Relaxed structures: P63/mmc MoTe2(0001) on R-3c Al2O3(0001)

7 cells of MoTe2(0001) on 4 of Al2O3(0001), with [1-540] along [1-210]; the film is strained by +1.2% and +1.2% in the plane and −0.9% along its normal. The learned potential PET-MAD placed the film on the substrate, for up to three pairs of terminations. DFT then relaxed up to 6 Å on each side of the interface, with the rest of the substrate held and the rest of the film rigid, and the same atoms of each slab alone.

The interface (64 Al, 28 Mo, 96 O and 56 Te atoms), relaxed in r2SCAN+rVV10:
244
Lattice="9.4981 0 0 -4.7491 8.2256 0 0 0 57.6" pbc="T T F"
Al 0.001 2.742 7.269
Al 4.75 2.742 7.269
Al -2.374 6.855 7.269
Al 2.375 6.855 7.269
O 3.249 0.062 7.461
O 7.998 0.062 7.461
O 0.804 1.268 7.461
O 5.553 1.268 7.461
O 3.071 2.781 7.461
O 7.82 2.781 7.461
O 0.875 4.175 7.461
O 5.624 4.175 7.461
O -1.571 5.381 7.461
O 3.178 5.381 7.461
O 0.697 6.894 7.461
O 5.446 6.894 7.461
Al 2.375 1.37 8.344
Al 7.124 1.37 8.344
Al 0 5.483 8.344
Al 4.749 5.483 8.344
Al 0 0 8.607
Al 4.749 0 8.607
Al -2.374 4.112 8.607
Al 2.375 4.112 8.607
O 1.637 0.089 9.608
O 6.386 0.089 9.608
O 3.853 1.371 9.609
O 8.602 1.371 9.609
O 1.634 2.649 9.607
O 6.383 2.649 9.607
O -0.737 4.202 9.608
O 4.012 4.202 9.608
O 1.478 5.484 9.609
O 6.227 5.484 9.609
O -0.74 6.762 9.607
O 4.009 6.762 9.607
Al 0 2.741 10.482
Al 4.749 2.741 10.482
Al -2.375 6.854 10.482
Al 2.375 6.854 10.482
Al 2.374 1.371 10.939
Al 7.123 1.371 10.939
Al 0 5.484 10.939
Al 4.749 5.484 10.939
O 0.727 1.482 11.785
O 5.476 1.482 11.785
O -1.454 2.742 11.785
O 3.295 2.742 11.785
O 0.727 4.001 11.785
O 5.476 4.001 11.785
O -1.647 5.595 11.785
O 3.102 5.595 11.785
O -3.829 6.855 11.785
O 0.92 6.855 11.785
O -1.647 8.114 11.785
O 3.102 8.114 11.785
Al 0 0 12.623
Al 4.749 0 12.623
Al -2.375 4.113 12.623
Al 2.375 4.113 12.623
Al 0 2.742 13.106
Al 4.749 2.742 13.106
Al -2.375 6.855 13.106
Al 2.374 6.855 13.106
O 1.454 0 13.944
O 6.203 0 13.944
O -0.727 1.26 13.944
O 4.022 1.26 13.944
O 1.647 2.853 13.944
O 6.396 2.853 13.944
O -0.92 4.113 13.944
O 3.829 4.113 13.944
O -3.102 5.372 13.944
O 1.647 5.372 13.944
O -0.727 6.966 13.944
O 4.022 6.966 13.944
Al 2.374 1.371 14.782
Al 7.124 1.371 14.782
Al 0 5.484 14.782
Al 4.749 5.484 14.782
Al 0 0 15.264
Al 4.749 0 15.264
Al -2.375 4.113 15.264
Al 2.375 4.113 15.264
O 3.102 0.111 16.102
O 7.851 0.111 16.102
O 0.92 1.371 16.102
O 5.669 1.371 16.102
O 3.102 2.631 16.102
O 7.851 2.631 16.102
O 0.727 4.224 16.102
O 5.476 4.224 16.102
O -1.454 5.484 16.102
O 3.295 5.484 16.102
O 0.727 6.743 16.102
O 5.476 6.743 16.102
Al 0 2.742 16.941
Al 4.749 2.742 16.941
Al -2.375 6.855 16.941
Al 2.374 6.855 16.941
Al 2.374 1.371 17.423
Al 7.124 1.371 17.423
Al 0 5.484 17.423
Al 4.749 5.484 17.423
O -0.727 1.482 18.261
O 4.022 1.482 18.261
O 1.454 2.742 18.261
O 6.203 2.742 18.261
O -0.727 4.001 18.261
O 4.022 4.001 18.261
O -3.102 5.595 18.261
O 1.647 5.595 18.261
O -0.92 6.855 18.261
O 3.829 6.855 18.261
O -3.102 8.114 18.261
O 1.647 8.114 18.261
Al -0.007 0.018 19.115
Al 2.374 4.113 19.091
Al 7.112 4.098 19.115
Al 0.019 8.224 19.115
Al -2.375 6.855 19.517
Al 0.001 2.745 19.579
Al 4.746 2.741 19.579
Al 2.377 6.853 19.579
O 8.036 0.007 20.437
O 0.736 1.273 20.429
O 5.487 1.263 20.436
O 3.102 2.83 20.416
O 7.849 2.843 20.437
O 0.899 4.125 20.416
O 5.654 4.114 20.429
O 3.122 5.384 20.416
O 0.734 6.952 20.429
O -1.648 5.435 20.486
O -3.968 6.936 20.486
O -1.508 8.194 20.485
Al 2.37 1.392 21.448
Al 0.02 5.478 21.449
Al 4.733 5.47 21.448
Al 7.124 1.371 21.455
Al 4.774 0.006 21.728
Al 9.48 0.019 21.729
Al 2.374 4.113 21.666
Al 7.117 4.089 21.728
Al -2.374 6.855 22.323
O 1.568 0.113 22.585
O 6.338 0.088 22.608
O 3.894 1.333 22.584
O 8.629 1.334 22.608
O 1.686 2.713 22.553
O 6.405 2.694 22.608
O -0.793 4.187 22.585
O 3.931 4.217 22.552
O 1.506 5.41 22.554
O 6.242 5.415 22.585
O -0.686 6.812 22.586
O 4.022 6.82 22.585
Al 0.033 2.742 22.925
Al 4.734 2.771 22.919
Al 2.357 6.828 22.926
Te 3.723 0.198 25.726
Te 7.12 1.392 25.734
Te -1.714 4.93 25.725
Te 5.103 7.273 25.725
Te 0.945 2.56 25.758
Te 4.447 3.685 25.757
Te 1.721 6.155 25.758
Mo -0.374 0.974 27.532
Mo 3.031 2.148 27.497
Mo 6.477 3.338 27.532
Mo 0.318 4.555 27.496
Mo 3.76 5.701 27.496
Mo -2.38 6.876 27.527
Mo 1.005 8.09 27.531
Te 3.714 0.225 29.305
Te 7.119 1.392 29.329
Te 0.998 2.577 29.27
Te 4.405 3.724 29.27
Te -1.686 4.925 29.305
Te 1.709 6.1 29.269
Te 5.084 7.251 29.306
Te -0.341 1.012 32.781
Te 3.051 2.187 32.781
Te 6.444 3.362 32.781
Te 0.338 4.537 32.781
Te 3.73 5.712 32.781
Te -2.376 6.887 32.781
Te 1.016 8.062 32.781
Mo 3.728 0.227 34.562
Mo 7.121 1.402 34.562
Mo 1.015 2.578 34.562
Mo 4.407 3.753 34.562
Mo -1.699 4.928 34.562
Mo 1.693 6.103 34.562
Mo 5.085 7.278 34.562
Te -0.341 1.01 36.342
Te 3.051 2.185 36.342
Te 6.443 3.36 36.342
Te 0.338 4.535 36.342
Te 3.73 5.71 36.342
Te -2.376 6.886 36.342
Te 1.016 8.061 36.342
Te 3.722 0.232 39.837
Te 7.115 1.407 39.837
Te 1.009 2.582 39.837
Te 4.401 3.757 39.837
Te -1.705 4.932 39.837
Te 1.687 6.107 39.837
Te 5.079 7.282 39.837
Mo -0.347 1.015 41.617
Mo 3.045 2.19 41.617
Mo 6.437 3.365 41.617
Mo 0.331 4.54 41.617
Mo 3.724 5.715 41.617
Mo -2.382 6.89 41.617
Mo 1.01 8.065 41.617
Te 3.723 0.229 43.398
Te 7.115 1.405 43.398
Te 1.009 2.58 43.398
Te 4.401 3.755 43.398
Te -1.705 4.93 43.398
Te 1.687 6.105 43.398
Te 5.08 7.28 43.398
Te -0.347 1.005 46.786
Te 3.045 2.18 46.786
Te 6.437 3.356 46.786
Te 0.331 4.531 46.786
Te 3.724 5.706 46.786
Te -2.382 6.881 46.786
Te 1.01 8.056 46.786
Mo 3.724 0.225 48.564
Mo 7.116 1.4 48.564
Mo 1.01 2.576 48.564
Mo 4.402 3.751 48.564
Mo -1.704 4.926 48.564
Mo 1.688 6.101 48.564
Mo 5.081 7.276 48.564
Te -0.343 1.006 50.339
Te 3.049 2.181 50.339
Te 6.441 3.356 50.339
Te 0.335 4.532 50.339
Te 3.727 5.707 50.339
Te -2.379 6.882 50.339
Te 1.014 8.057 50.339

The strained slab of P63/mmc MoTe2(0001) alone (28 Mo and 56 Te atoms), relaxed in r2SCAN+rVV10:
84
Lattice="9.4981 0 0 -4.7491 8.2256 0 0 0 38.4" pbc="T T F"
Te 3.733 0.237 6.948
Te 7.125 1.412 6.948
Te 1.019 2.587 6.948
Te 4.411 3.762 6.948
Te -1.695 4.937 6.948
Te 1.697 6.112 6.948
Te 5.09 7.288 6.948
Mo -0.338 1.022 8.726
Mo 3.054 2.197 8.726
Mo 6.446 3.373 8.726
Mo 0.34 4.548 8.726
Mo 3.733 5.723 8.726
Mo -2.373 6.898 8.726
Mo 1.019 8.073 8.726
Te 3.732 0.239 10.504
Te 7.124 1.414 10.504
Te 1.018 2.589 10.504
Te 4.41 3.764 10.504
Te -1.696 4.939 10.504
Te 1.697 6.114 10.504
Te 5.089 7.289 10.504
Te -0.34 1.019 13.893
Te 3.052 2.194 13.893
Te 6.444 3.369 13.893
Te 0.338 4.544 13.893
Te 3.73 5.719 13.893
Te -2.376 6.894 13.893
Te 1.017 8.069 13.893
Mo 3.729 0.235 15.674
Mo 7.121 1.41 15.674
Mo 1.015 2.585 15.674
Mo 4.407 3.76 15.674
Mo -1.699 4.935 15.674
Mo 1.694 6.11 15.674
Mo 5.086 7.285 15.674
Te -0.34 1.017 17.454
Te 3.052 2.192 17.454
Te 6.444 3.367 17.454
Te 0.338 4.542 17.454
Te 3.73 5.718 17.454
Te -2.376 6.893 17.454
Te 1.016 8.068 17.454
Te 3.723 0.239 20.95
Te 7.115 1.414 20.95
Te 1.009 2.589 20.95
Te 4.401 3.764 20.95
Te -1.705 4.939 20.95
Te 1.688 6.114 20.95
Te 5.08 7.289 20.95
Mo -0.347 1.022 22.73
Mo 3.046 2.197 22.73
Mo 6.438 3.372 22.73
Mo 0.332 4.547 22.73
Mo 3.724 5.722 22.73
Mo -2.382 6.897 22.73
Mo 1.01 8.073 22.73
Te 3.723 0.237 24.511
Te 7.115 1.412 24.511
Te 1.01 2.587 24.511
Te 4.402 3.762 24.511
Te -1.704 4.937 24.511
Te 1.688 6.112 24.511
Te 5.08 7.287 24.511
Te -0.347 1.013 27.899
Te 3.046 2.188 27.899
Te 6.438 3.363 27.899
Te 0.332 4.538 27.899
Te 3.724 5.713 27.899
Te -2.382 6.888 27.899
Te 1.01 8.063 27.899
Mo 3.724 0.233 29.677
Mo 7.117 1.408 29.677
Mo 1.01 2.583 29.677
Mo 4.403 3.758 29.677
Mo -1.703 4.933 29.677
Mo 1.689 6.108 29.677
Mo 5.081 7.283 29.677
Te -0.343 1.014 31.452
Te 3.049 2.189 31.452
Te 6.442 3.364 31.452
Te 0.336 4.539 31.452
Te 3.728 5.714 31.452
Te -2.378 6.889 31.452
Te 1.014 8.064 31.452
